Relaxed structures: Cmcm FeAl6(100) on Fm-3m Cu(111)

2 cells of FeAl6(100) on 20 of Cu(111), with [001] along [2-1-1]; the film is strained by +0.9% and −1.3% in the plane and +0.3% along its normal. The learned potential PET-MAD placed the film on the substrate, for up to three pairs of terminations. DFT then relaxed up to 6 Å on each side of the interface, with the rest of the substrate held and the rest of the film rigid, and the same atoms of each slab alone.

The interface (96 Al, 120 Cu and 16 Fe atoms), relaxed in r2SCAN+rVV10:
232
Lattice="-7.5718 4.3716 0 -6.3098 -10.929 0 0 0 40.32" pbc="T T F"
Cu -8.833 -8.019 7.377
Cu -6.309 -8.019 7.377
Cu -12.619 -5.834 7.377
Cu -10.095 -5.834 7.377
Cu -7.571 -5.834 7.377
Cu -5.047 -5.834 7.377
Cu -11.357 -3.648 7.377
Cu -8.833 -3.648 7.377
Cu -6.309 -3.648 7.377
Cu -3.785 -3.648 7.377
Cu -10.095 -1.462 7.377
Cu -7.571 -1.462 7.377
Cu -5.047 -1.462 7.377
Cu -2.523 -1.462 7.377
Cu -8.833 0.724 7.377
Cu -6.309 0.724 7.377
Cu -3.785 0.724 7.377
Cu -1.261 0.724 7.377
Cu -7.571 2.909 7.377
Cu -5.047 2.909 7.377
Cu -6.31 -9.477 9.405
Cu -10.096 -7.291 9.405
Cu -7.572 -7.291 9.405
Cu -5.048 -7.291 9.405
Cu -11.358 -5.105 9.405
Cu -8.834 -5.106 9.405
Cu -6.31 -5.106 9.405
Cu -3.786 -5.106 9.405
Cu -10.096 -2.92 9.405
Cu -7.572 -2.92 9.405
Cu -5.048 -2.92 9.405
Cu -2.524 -2.92 9.405
Cu -8.834 -0.734 9.405
Cu -6.31 -0.734 9.405
Cu -3.786 -0.734 9.405
Cu -1.262 -0.734 9.405
Cu -7.572 1.452 9.405
Cu -5.048 1.452 9.405
Cu -2.524 1.452 9.405
Cu -6.31 3.638 9.405
Cu -10.091 -8.741 11.437
Cu -7.567 -8.741 11.437
Cu -13.877 -6.555 11.437
Cu -11.353 -6.555 11.437
Cu -8.829 -6.555 11.437
Cu -6.305 -6.555 11.437
Cu -12.615 -4.369 11.437
Cu -10.091 -4.369 11.437
Cu -7.567 -4.369 11.437
Cu -5.043 -4.369 11.437
Cu -11.353 -2.184 11.437
Cu -8.829 -2.184 11.437
Cu -6.305 -2.184 11.437
Cu -3.781 -2.184 11.437
Cu -10.091 0.002 11.437
Cu -7.567 0.002 11.437
Cu -5.043 0.002 11.437
Cu -2.519 0.002 11.437
Cu -8.829 2.188 11.437
Cu -6.305 2.188 11.437
Cu -6.292 -3.654 13.447
Cu -10.072 -1.458 13.447
Cu -7.578 -10.193 13.505
Cu -11.362 -8.004 13.506
Cu -8.82 -8.002 13.501
Cu -6.303 -8.01 13.532
Cu -12.635 -5.83 13.492
Cu -10.102 -5.832 13.475
Cu -7.576 -5.826 13.483
Cu -5.033 -5.841 13.467
Cu -11.374 -3.634 13.48
Cu -8.844 -3.637 13.456
Cu -3.791 -3.628 13.456
Cu -7.549 -1.455 13.467
Cu -5.059 -1.439 13.48
Cu -2.52 -1.441 13.475
Cu -8.833 0.74 13.483
Cu -6.306 0.729 13.532
Cu -3.787 0.752 13.492
Cu -7.57 2.906 13.501
Cu -3.72 -5.106 15.441
Cu -7.528 -2.958 15.441
Cu -10.094 -7.278 15.55
Cu -11.377 -5.067 15.483
Cu -8.855 -5.07 15.493
Cu -6.258 -5.127 15.471
Cu -10.117 -2.9 15.497
Cu -5.065 -2.893 15.497
Cu -2.554 -2.901 15.494
Cu -8.779 -0.75 15.472
Cu -3.819 -0.719 15.483
Cu -1.262 -0.725 15.549
Cu -6.338 -9.461 15.59
Cu -8.863 -9.42 15.55
Cu -7.548 -7.231 15.581
Cu -5.05 -7.231 15.626
Cu -6.352 -0.744 15.627
Cu -7.601 1.419 15.582
Cu -5.065 1.486 15.59
Cu -6.363 3.652 15.551
Cu -4.888 -4.427 17.407
Cu -8.7 -2.287 17.407
Cu -11.396 -6.482 17.463
Cu -7.437 -4.485 17.451
Cu -9.924 -0.05 17.452
Cu -2.602 0.006 17.462
Cu -7.661 -8.641 17.597
Cu -8.866 -6.453 17.563
Cu -12.572 -4.32 17.566
Cu -10.11 -4.334 17.572
Cu -3.819 -2.183 17.572
Cu -1.362 -2.199 17.563
Cu -5.062 -0.057 17.566
Cu -6.437 2.222 17.597
Cu -6.302 -2.295 17.67
Cu -11.254 -2.127 17.671
Cu -10.209 -8.632 17.793
Cu -0.146 0.053 17.79
Cu -6.275 -6.588 18.196
Cu -7.522 -0.006 18.192
Al -12.391 -7.107 19.527
Al -5.928 -4.276 19.489
Al -8.668 -4.211 19.518
Al -3.205 -3.493 19.518
Al -9.351 -1.462 19.489
Al -2.559 1.178 19.527
Al -6.236 -9.024 19.581
Al -5.394 1.178 19.581
Al -11.375 -3.395 19.796
Al -5.266 -1.557 19.796
Al -8.383 -7.099 19.883
Al -8.134 2.075 19.884
Fe -10.391 -8.179 20.812
Al -5.928 -6.584 20.838
Al -10.491 -5.753 20.77
Fe -3.809 -5.455 20.777
Fe -7.271 -2.708 20.777
Al -2.782 -1.144 20.771
Al -7.352 -0.308 20.838
Fe -0.63 -0.017 20.812
Al -5.305 -3.844 21.93
Al -9.413 -2.218 21.93
Al -8.464 -9.332 21.989
Al -6.24 3.264 21.989
Al -5.636 -9.238 22.11
Al -8.061 -4.699 22.064
Al -2.48 -3.775 22.064
Al -4.908 0.767 22.11
Al -9.923 -7.241 23.019
Al -4.338 -6.349 23.015
Al -6.761 -1.802 23.015
Al -1.209 -0.891 23.02
Al -7.144 -7.052 23.107
Al -10.701 -4.502 23.097
Al -3.97 -1.586 23.098
Al -7.555 0.979 23.106
Al -6.545 -4.593 24.349
Al -9.385 -0.769 24.349
Al -7.26 -9.366 24.425
Fe -5.184 -8.215 24.434
Al -12.53 -6.233 24.37
Fe -8.72 -5.595 24.432
Al -4.111 -3.9 24.411
Al -8.769 -3.223 24.411
Fe -2.033 -2.756 24.432
Fe -5.568 -0.137 24.434
Al -3.385 0.862 24.369
Al -5.609 2.237 24.425
Al -6.932 -6.919 25.708
Al -10.717 -4.737 25.706
Al -3.777 -1.455 25.708
Al -7.562 0.728 25.706
Al -9.747 -7.417 25.752
Al -4.123 -6.422 25.752
Al -6.593 -1.952 25.752
Al -0.968 -0.957 25.752
Al -8.508 -9.647 26.796
Al -5.697 -9.156 26.75
Al -12.298 -7.47 26.796
Al -8.163 -4.685 26.75
Al -5.353 -4.183 26.796
Al -2.542 -3.691 26.75
Al -9.143 -2.005 26.796
Al -5.008 0.779 26.75
Fe -10.276 -8.348 28.1
Al -8.149 -7.271 28.099
Al -5.713 -6.561 28.098
Al -10.415 -5.964 28.099
Fe -3.587 -5.494 28.1
Al -11.027 -3.507 28.1
Fe -7.121 -2.883 28.1
Al -4.995 -1.806 28.099
Al -2.558 -1.097 28.098
Al -7.26 -0.499 28.099
Fe -0.432 -0.029 28.1
Al -7.872 1.957 28.1
Al -12.293 -7.462 29.433
Al -5.361 -4.191 29.437
Al -9.139 -1.998 29.433
Al -2.206 1.273 29.437
Al -5.735 -9.198 29.493
Al -8.148 -4.635 29.494
Al -2.58 -3.733 29.493
Al -4.993 0.83 29.494
Al -9.724 -7.391 30.377
Al -4.134 -6.454 30.372
Al -6.57 -1.926 30.377
Al -0.979 -0.989 30.372
Al -6.932 -6.907 30.483
Al -10.726 -4.741 30.483
Al -3.777 -1.443 30.483
Al -7.571 0.723 30.483
Fe -5.184 -8.252 31.688
Fe -8.688 -5.58 31.697
Fe -2.03 -2.788 31.688
Fe -5.533 -0.115 31.697
Al -7.288 -9.358 32.034
Al -12.656 -6.251 32.038
Al -6.591 -4.468 32.045
Al -4.133 -3.894 32.034
Al -8.799 -3.208 32.034
Al -9.502 -0.787 32.038
Al -3.436 0.996 32.045
Al -5.644 2.257 32.034
Al -9.728 -7.343 32.985
Al -6.938 -6.916 33.031
Al -4.154 -6.488 32.983
Al -10.727 -4.73 33.04
Al -6.573 -1.879 32.985
Al -3.783 -1.451 33.031
Al -0.999 -1.023 32.983
Al -7.572 0.735 33.04

The strained slab of Cmcm FeAl6(100) alone (96 Al and 16 Fe atoms), relaxed in r2SCAN+rVV10:
112
Lattice="-7.5718 4.3716 0 -6.3098 -10.929 0 0 0 26.88" pbc="T T F"
Al -8.144 -9.592 6.693
Al -12.911 -5.116 6.71
Al -7.902 -4.728 6.681
Al -5.162 -4.254 6.681
Al -2.373 -3.894 6.681
Al -8.984 -2.133 6.682
Al -4.541 0.637 6.71
Al -5.853 3.119 6.694
Al -10.198 -6.077 7.176
Al -2.352 -1.231 7.171
Al -5.497 -6.827 7.355
Al -6.924 -0.555 7.359
Al -7.993 -7.205 7.834
Al -10.838 -3.66 7.818
Al -4.764 -1.887 7.818
Al -7.847 1.794 7.833
Fe -10.081 -8.375 7.957
Fe -3.474 -5.634 7.953
Fe -6.946 -2.905 7.953
Fe -0.304 -0.185 7.957
Al -12.06 -7.335 9.18
Al -5.341 -4.441 9.201
Al -8.913 -1.884 9.202
Al -2.195 1.009 9.179
Al -5.735 -9.181 9.282
Al -8.149 -4.64 9.29
Al -2.573 -3.724 9.29
Al -5.005 0.827 9.283
Al -9.498 -7.472 10.162
Al -6.725 -6.826 10.229
Al -3.952 -6.623 10.151
Al -10.692 -4.953 10.223
Al -6.328 -1.997 10.151
Al -3.574 -1.366 10.225
Al -0.795 -1.141 10.162
Al -7.539 0.506 10.228
Al -7.276 -9.268 11.538
Al -4.12 -3.802 11.544
Al -8.855 -3.262 11.544
Al -5.7 2.204 11.538
Fe -5.107 -8.252 11.6
Al -12.626 -6.259 11.588
Fe -8.652 -5.647 11.597
Al -6.564 -4.5 11.594
Fe -1.952 -2.786 11.597
Al -9.474 -0.796 11.594
Fe -5.495 -0.181 11.6
Al -3.409 0.961 11.588
Al -9.715 -7.434 12.917
Al -6.9 -6.936 12.873
Al -4.091 -6.439 12.916
Al -10.684 -4.753 12.871
Al -6.56 -1.969 12.917
Al -3.745 -1.472 12.873
Al -0.936 -0.974 12.916
Al -7.529 0.711 12.871
Al -5.665 -9.173 13.915
Al -8.131 -4.702 13.915
Al -2.51 -3.708 13.915
Al -4.976 0.763 13.915
Al -8.475 -9.664 13.961
Al -12.266 -7.487 13.961
Al -5.32 -4.2 13.961
Al -9.111 -2.022 13.961
Fe -10.244 -8.365 15.264
Al -8.117 -7.288 15.263
Al -5.68 -6.578 15.263
Al -10.382 -5.981 15.264
Fe -3.554 -5.51 15.264
Al -10.994 -3.524 15.264
Fe -7.089 -2.9 15.264
Al -4.962 -1.823 15.263
Al -2.525 -1.113 15.263
Al -7.227 -0.516 15.264
Fe -0.399 -0.046 15.264
Al -7.839 1.94 15.264
Al -8.483 -9.672 16.602
Al -12.261 -7.479 16.598
Al -5.328 -4.208 16.602
Al -9.106 -2.015 16.598
Al -5.702 -9.214 16.657
Al -8.115 -4.652 16.659
Al -2.547 -3.75 16.657
Al -4.96 0.813 16.659
Al -9.692 -7.408 17.541
Al -4.102 -6.47 17.537
Al -6.537 -1.943 17.541
Al -0.947 -1.006 17.537
Al -6.9 -6.924 17.647
Al -10.693 -4.758 17.648
Al -3.745 -1.46 17.647
Al -7.538 0.706 17.648
Fe -5.152 -8.269 18.852
Fe -8.655 -5.596 18.861
Fe -1.997 -2.805 18.852
Fe -5.5 -0.132 18.861
Al -7.255 -9.375 19.199
Al -12.624 -6.268 19.203
Al -6.559 -4.485 19.209
Al -4.101 -3.911 19.199
Al -8.766 -3.224 19.199
Al -9.469 -0.804 19.203
Al -3.404 0.979 19.209
Al -5.611 2.24 19.199
Al -9.696 -7.36 20.15
Al -4.122 -6.505 20.147
Al -6.541 -1.895 20.15
Al -0.967 -1.04 20.147
Al -6.905 -6.933 20.196
Al -10.695 -4.747 20.205
Al -3.75 -1.468 20.196
Al -7.54 0.718 20.205
